Relaxed structures from a DFT study of Si on C's site near the interface of SiO2 on 4H-SiC(1-100)

They can include metastable forms and reference structures, such as a clean host or a free molecule. Learned potentials proposed many of the starting structures, and made any amorphous part.

A periodic cell (C159H8O138Si225, charge -2), relaxed in HSE06:
530
Lattice="12.3112 10.0772 0 -12.3112 10.0772 0 -0.1149 0.7693 25.09" pbc="T T T"
Si -4.682 5.169 0.197
Si 4.529 5.279 0.19
C -4.54 7.075 0.209
C 7.769 7.072 0.209
C -7.702 7.197 0.176
C 4.609 7.193 0.167
H -9.274 10.03 0.193
H 3.035 10.025 0.184
Si -4.683 15.243 0.2
Si 4.529 15.362 0.192
Si 1.483 5.288 0.328
C 1.491 7.178 0.253
Si 1.481 15.371 0.331
C 1.494 17.26 0.257
Si -1.56 5.144 0.374
C -1.564 7.036 0.386
Si -1.563 15.222 0.375
C -1.565 17.114 0.386
Si 3.03 2.784 1.135
C -3.159 4.541 1.142
Si -6.141 7.774 1.07
Si 3.058 7.76 1.144
Si 6.168 7.77 1.067
Si 6.096 12.769 1.145
Si 3.028 12.863 1.134
C -3.159 14.618 1.146
C -6.234 14.655 1.063
C 6.076 14.656 1.058
Si -0.013 2.646 1.175
Si -3.124 2.696 1.24
C -0.007 4.533 1.187
C 3.037 4.677 1.196
Si -9.253 7.764 1.151
Si -3.095 7.756 1.216
Si -0.027 7.756 1.203
Si 9.216 7.756 1.216
C -9.266 9.631 1.216
C -0.076 9.635 1.21
C 3.043 9.629 1.208
C -6.143 9.657 1.18
C -3.12 9.653 1.201
C 6.169 9.654 1.172
C 9.194 9.652 1.198
Si -0.016 12.723 1.172
Si -6.214 12.77 1.159
Si -3.128 12.773 1.247
C -0.009 14.611 1.188
C 3.035 14.757 1.196
Si -0.028 17.837 1.203
C -0.073 19.714 1.213
C 1.533 2.087 2.042
Si -7.719 10.282 2.043
Si 4.592 10.279 2.032
C -7.76 12.18 2.018
C 1.529 12.163 2.037
C 4.55 12.179 2.008
C -1.566 2.08 2.081
Si -10.809 10.272 2.062
Si -4.648 10.268 2.111
Si -1.588 10.262 2.113
Si 1.5 10.27 2.055
Si 7.664 10.267 2.102
Si 10.726 10.263 2.113
C -4.68 12.164 2.085
C -1.568 12.157 2.083
C 7.63 12.163 2.067
Si -6.203 5.219 2.882
Si -3.133 5.211 2.928
Si 6.109 5.217 2.888
C -6.163 7.118 2.862
C 3.053 7.137 2.927
C 6.148 7.116 2.86
Si -3.134 15.289 2.932
C 3.052 17.216 2.932
Si -0.027 5.198 2.962
Si 3.045 5.25 2.962
C -3.105 7.108 2.96
C -0.025 7.099 2.955
Si -0.03 15.278 2.962
Si 3.042 15.33 2.961
C -3.104 17.185 2.961
C -0.025 17.178 2.956
Si -1.57 2.702 3.844
Si 1.514 2.706 3.829
C -4.673 4.595 3.801
C -1.585 4.59 3.82
C 1.512 4.596 3.849
C 4.584 4.601 3.813
Si -4.65 7.737 3.823
Si -1.565 7.73 3.849
Si 1.512 7.745 3.837
Si 7.661 7.735 3.822
Si -7.71 7.755 3.796
Si 4.602 7.751 3.793
C -10.812 9.636 3.834
C -7.719 9.642 3.817
C 1.498 9.634 3.827
C 4.592 9.64 3.807
Si -7.744 12.787 3.814
Si -4.666 12.784 3.847
Si -1.572 12.781 3.845
Si 1.51 12.784 3.822
Si 4.567 12.788 3.801
Si 7.644 12.784 3.826
C -4.67 14.671 3.81
C -1.586 14.668 3.824
C 1.509 14.674 3.848
C 4.582 14.679 3.808
Si 1.511 17.826 3.84
C -4.647 9.625 3.859
C -1.578 9.62 3.862
C 7.664 9.623 3.85
C 10.736 9.621 3.863
Si -1.564 17.81 3.851
Si -0.032 0.187 4.737
C -0.029 2.082 4.714
Si -9.267 10.264 4.717
Si -6.193 10.267 4.725
Si -3.111 10.26 4.744
Si -0.033 10.261 4.729
Si 3.045 10.261 4.704
Si 6.12 10.264 4.712
Si 9.198 10.26 4.738
C -9.268 12.159 4.711
C -6.206 12.159 4.705
C -3.114 12.157 4.72
C -0.032 12.159 4.71
C 3.04 12.158 4.697
C 6.105 12.158 4.684
C 9.188 12.156 4.699
Si -4.662 5.229 5.586
Si -1.58 5.222 5.602
Si 1.501 5.223 5.628
Si 4.581 5.225 5.595
C -7.721 7.126 5.577
C -4.653 7.121 5.592
C -1.571 7.115 5.613
C 1.507 7.119 5.612
C 4.593 7.123 5.574
C 7.661 7.116 5.591
Si -4.66 15.302 5.596
Si -1.58 15.304 5.605
Si 1.499 15.307 5.624
Si 4.58 15.308 5.587
C -1.569 17.194 5.616
C 1.506 17.2 5.615
Si -0.04 2.704 6.497
Si 3.033 2.704 6.492
C -3.121 4.597 6.468
C -0.049 4.595 6.495
C 3.047 4.597 6.5
Si -3.112 7.745 6.493
Si -0.036 7.739 6.509
Si 3.053 7.738 6.49
Si 6.126 7.742 6.478
Si -6.188 7.751 6.481
C -9.272 9.633 6.489
C -6.191 9.637 6.489
C -3.105 9.633 6.505
C -0.036 9.63 6.496
C 3.04 9.629 6.476
C 6.123 9.631 6.475
C 9.203 9.63 6.498
Si -6.205 12.781 6.483
Si -3.11 12.783 6.496
Si -0.041 12.786 6.485
Si 3.034 12.784 6.47
Si 6.113 12.783 6.453
Si 9.193 12.783 6.471
C -6.198 14.668 6.469
C -3.113 14.672 6.482
C -0.049 14.675 6.499
C 3.044 14.675 6.493
C 6.109 14.671 6.458
Si -3.112 17.821 6.494
Si -0.035 17.825 6.516
Si 3.051 17.825 6.495
C -0.035 19.711 6.504
C 4.577 12.154 7.315
C 7.648 12.157 7.332
C -1.592 2.089 7.351
C 1.496 2.083 7.374
Si -10.81 10.269 7.398
Si -7.736 10.267 7.377
Si -4.648 10.266 7.378
Si -1.565 10.267 7.396
Si 1.5 10.261 7.375
Si 4.581 10.259 7.351
Si 7.663 10.263 7.367
Si 10.74 10.272 7.396
C -7.741 12.159 7.356
C -4.653 12.159 7.352
C -1.566 12.166 7.389
C 1.49 12.157 7.351
C -6.181 7.123 8.242
C 6.137 7.113 8.239
Si -6.201 15.295 8.242
Si 6.109 15.307 8.228
Si -3.114 5.229 8.251
Si -0.059 5.219 8.286
Si 3.042 5.215 8.297
C -3.113 7.124 8.259
C -0.046 7.117 8.283
C 3.055 7.115 8.269
Si -3.111 15.306 8.265
Si -0.057 15.308 8.287
Si 3.044 15.305 8.284
C -3.109 17.196 8.262
C -0.042 17.198 8.293
C 3.052 17.197 8.274
Si -1.589 2.709 9.146
C -4.67 4.596 9.075
C 1.476 4.585 9.148
Si 4.616 7.728 9.143
Si 7.667 7.746 9.148
Si -4.646 7.752 9.148
C -7.732 9.627 9.134
C -4.637 9.637 9.142
C 1.495 9.627 9.146
C 4.588 9.614 9.109
C 7.67 9.631 9.131
Si -7.761 12.778 9.139
Si -4.659 12.786 9.123
Si 1.479 12.775 9.123
Si 4.58 12.782 9.068
Si 7.648 12.785 9.102
C -4.66 14.673 9.095
C 1.481 14.665 9.146
Si 1.471 2.688 9.175
C -1.606 4.607 9.184
C 4.602 4.593 9.168
Si -7.702 7.746 9.151
Si -1.59 7.747 9.178
Si 1.505 7.737 9.156
C -10.816 9.635 9.168
C -1.559 9.639 9.166
C 10.744 9.635 9.164
Si -1.563 12.79 9.18
C -1.591 14.68 9.206
C 4.596 14.671 9.155
Si -1.591 17.83 9.181
Si 1.507 17.833 9.171
C 3.043 12.12 9.899
C 6.093 12.144 9.933
C -0.089 2.092 10.011
Si 3.054 10.221 9.999
Si -6.194 10.269 9.999
Si -3.098 10.276 10.04
Si 6.121 10.261 9.978
Si 9.21 10.277 10.034
C -9.287 12.144 10.025
C -6.204 12.148 9.951
C -3.115 12.16 10.007
C 9.167 12.156 9.983
Si -9.271 10.255 10.058
Si -0.027 10.264 10.08
C -0.018 12.17 10.098
Si -0.037 20.366 10.091
Si -4.672 5.235 10.822
Si -4.669 15.311 10.847
Si 1.471 5.221 10.921
C -7.651 7.112 10.925
C -4.64 7.133 10.923
C 1.511 7.127 10.921
C 4.671 7.118 10.921
C 7.678 7.134 10.928
Si 1.475 15.315 10.917
C 1.514 17.201 10.944
Si 4.636 5.217 10.98
Si -1.602 5.254 10.998
C -1.616 7.155 10.97
Si -1.605 15.335 11.014
Si 4.639 15.301 10.968
C -1.613 17.22 10.976
Si 3.028 12.772 11.596
C -3.206 4.564 11.749
C 3.039 4.634 11.718
C 6.134 9.678 11.742
Si -6.225 12.748 11.705
Si 6.052 12.751 11.684
C 3.028 14.656 11.728
Si -0.039 7.742 11.798
Si 3.106 7.68 11.767
Si -6.141 7.811 11.822
Si 6.173 7.804 11.822
C -9.233 9.57 11.803
C 3.073 9.562 11.775
C -6.173 9.676 11.757
C -3.087 9.694 11.824
C 9.215 9.695 11.82
Si -9.362 12.802 11.828
Si -3.09 12.764 11.78
Si 9.192 12.76 11.756
C -6.1 14.628 11.848
C -3.196 14.646 11.787
C 6.195 14.623 11.824
Si -0.049 17.846 11.803
Si 3.112 17.791 11.789
Si -0.004 2.728 11.877
C -0.081 4.671 11.886
Si -3.14 7.819 11.851
C -0.02 9.616 11.875
Si -0.012 12.822 11.915
C -0.055 14.714 11.916
Si -3.141 17.904 11.86
C -0.034 19.688 11.873
C -1.629 2.082 12.65
Si -4.661 10.337 12.649
Si 4.588 10.276 12.627
Si 7.648 10.341 12.639
C 1.613 12.117 12.643
C -7.705 12.178 12.621
C -4.669 12.197 12.605
C 4.505 12.166 12.569
C 7.579 12.2 12.593
Si 1.572 10.209 12.673
Si -7.722 10.302 12.659
C -1.567 12.157 12.701
Si -10.759 10.158 12.791
Si -1.546 10.285 12.778
Si 10.774 10.304 12.777
O -3.629 4.947 13.105
O -3.626 15.044 13.136
O 3.284 6.932 13.223
O 3.322 16.977 13.22
O -0.092 7.085 13.295
O -0.14 17.154 13.289
Si 2.993 5.32 13.426
Si 2.988 15.405 13.43
O -5.917 7.506 13.45
O 6.392 7.511 13.454
O -3.334 7.569 13.484
Si -5.163 14.512 13.517
Si 7.149 14.516 13.473
O -3.34 17.661 13.495
Si 1.545 2.222 13.557
Si 0.084 5.474 13.583
Si 0.065 15.577 13.598
H -1.609 2.495 13.666
H -1.643 12.551 13.722
O -4.931 12.907 13.842
O 7.306 12.91 13.839
O 2.12 12.584 13.929
H 4.628 9.829 14.033
O -10.546 9.165 14.105
H -7.672 9.812 14.054
Si 3.759 12.846 14.106
O 1.571 5.284 14.182
O -4.686 9.733 14.168
O 1.751 9.704 14.206
O 7.601 9.75 14.161
O 1.554 15.328 14.155
O 4.016 4.415 14.287
Si -4.644 8.109 14.309
Si 7.661 8.127 14.316
Si -8.227 12.824 14.274
O 3.981 14.466 14.317
O -1.468 9.826 14.357
O 10.847 9.813 14.357
O -5.712 5.112 14.798
O -0.897 5.101 14.821
O -9.586 12.133 14.827
O -0.902 15.172 14.832
O -5.748 15.108 14.869
O 4.216 12.159 15.471
O -7.243 12.523 15.522
Si 1.809 8.993 15.65
Si 1.773 18.838 15.641
O 2.853 7.745 15.748
O -4.622 7.836 15.906
O 7.668 7.873 15.915
Si -1.087 9.422 15.881
O 2.781 17.567 15.862
Si -1.086 19.472 15.878
O 0.279 8.54 15.967
O 0.216 18.503 16.004
Si -0.848 4.663 16.37
Si -0.872 14.791 16.399
Si 6.21 15.179 16.355
Si -6.107 15.252 16.44
O -1.198 3.087 16.471
O 5.195 6.454 16.501
O -1.232 13.216 16.497
O -7.138 6.324 16.562
O -2.315 8.697 16.617
O -9.988 9.937 16.636
O -2.347 18.803 16.618
O 2.339 10.098 16.728
Si 4.054 7.528 16.829
O -0.758 10.722 16.769
O 11.604 10.671 16.776
Si -8.277 7.403 16.889
Si 4.289 12.896 16.906
O 5.61 13.796 16.948
O -7.653 8.918 17.04
Si -7.839 12.964 16.959
O -4.638 15.362 17.046
O 3.119 3.781 17.094
O 0.611 4.871 17.086
O -4.697 5.179 17.095
O 4.681 9.028 17.092
O 3.071 13.929 17.146
O 0.585 15.005 17.108
O -2.003 5.444 17.188
Si -3.773 8.347 17.219
Si 8.518 8.383 17.23
O -1.989 15.594 17.23
O -6.712 14.059 17.374
Si -0.509 2.006 17.45
Si -0.546 12.122 17.464
Si -8.684 10.086 17.587
O 1.04 2.374 17.716
Si 3.642 10.146 17.699
O 1.01 12.498 17.693
Si 1.682 3.86 17.794
O -8.044 11.562 17.763
Si 1.627 13.991 17.836
O 4.259 11.629 17.916
Si -3.412 5.508 17.97
O -4.498 9.617 17.983
O 7.786 9.654 17.984
Si -3.408 15.645 17.998
O 3.304 7.114 18.214
O -3.617 7.109 18.292
O 3.359 17.11 18.32
O -3.626 17.242 18.331
O -1.191 2.104 18.911
O -1.192 12.209 18.934
O -3.418 4.371 19.144
O -9.091 9.602 19.09
O -3.432 14.472 19.142
O 3.227 9.609 19.172
O 1.902 4.292 19.348
O 1.854 14.384 19.385
Si 3.371 8.033 19.543
Si -4.262 10.211 19.506
Si 8.028 10.218 19.515
Si -8.941 8.061 19.566
O -2.691 9.809 19.648
O 9.597 9.811 19.655
O -4.397 11.876 19.773
O 7.901 11.878 19.8
O 4.841 7.792 20.154
O -7.483 7.87 20.221
Si -3.739 13.349 20.298
Si 8.585 13.341 20.31
O -0.579 8.188 20.362
O -0.603 18.262 20.369
Si -0.985 2.17 20.508
O 2.119 7.652 20.462
O -5.256 9.34 20.504
O 7.025 9.333 20.494
Si -0.998 12.259 20.535
O 2.1 17.786 20.477
Si 1.266 4.338 20.828
Si -1.607 9.395 20.765
Si -1.626 19.474 20.767
Si 1.239 14.433 20.872
O 0.24 3.099 20.991
O 0.459 5.747 20.999
O 0.213 13.195 21.036
O 0.453 15.85 21.032
O -2.363 2.815 21.058
Si 0.653 7.356 21.057
Si -6.172 8.109 21.113
Si 6.122 8.085 21.083
O -0.758 10.747 21.075
O 11.549 10.74 21.071
O -2.383 12.898 21.065
Si 0.642 17.461 21.07
O -5.369 6.701 21.266
O 6.943 6.693 21.264
O -4.508 14.271 21.433
O 7.817 14.276 21.436
O 2.46 4.157 21.947
O -2.595 8.976 21.965
O 9.698 8.981 21.969
O 2.455 14.238 21.959
Si -4.496 5.661 22.17
Si -4.501 15.732 22.172
O -3.058 6.438 22.362
O -3.064 16.511 22.364
O 5.486 8.354 22.539
O 0.655 7.876 22.576
O -6.775 8.375 22.585
O 0.64 17.977 22.59
Si -2.912 7.896 23.087
O -9.365 8.973 23.143
O 2.936 8.984 23.145
Si -2.926 17.972 23.087
Si 2.746 4.513 23.5
Si 2.746 14.597 23.509
Si -7.829 8.942 23.645
Si 4.475 8.935 23.631
O -4.984 5.476 23.719
Si 1.405 8.784 23.661
O -11.541 10.302 23.709
O 0.748 10.288 23.7
O -4.986 15.547 23.722
Si 1.415 18.871 23.667
O 4.093 5.425 23.769
O -7.355 10.511 23.77
O 4.972 10.497 23.754
O 4.092 15.509 23.771
O 1.46 5.419 23.919
O -4.282 8.243 23.93
O 8.011 8.238 23.927
O -1.827 10.946 23.919
O 10.496 10.945 23.919
O -4.67 10.979 23.887
O 7.65 10.979 23.883
O 1.458 15.502 23.922
H -1.625 5.503 24.051
O -1.641 8.113 24.071
H -1.629 15.579 24.053
O -1.656 18.191 24.072
Si -0.326 1.035 24.589
O 2.862 3.269 24.576
Si -0.336 11.107 24.586
Si -6.142 11.202 24.583
Si 6.174 11.196 24.573
Si -3.248 11.284 24.631
Si 9.073 11.284 24.626
O 2.859 13.348 24.576
O -0.09 2.651 24.786
O -0.096 12.724 24.784
O -6.35 12.809 24.769
O 5.956 12.803 24.756
O -3.237 12.904 24.836
O 9.084 12.904 24.829
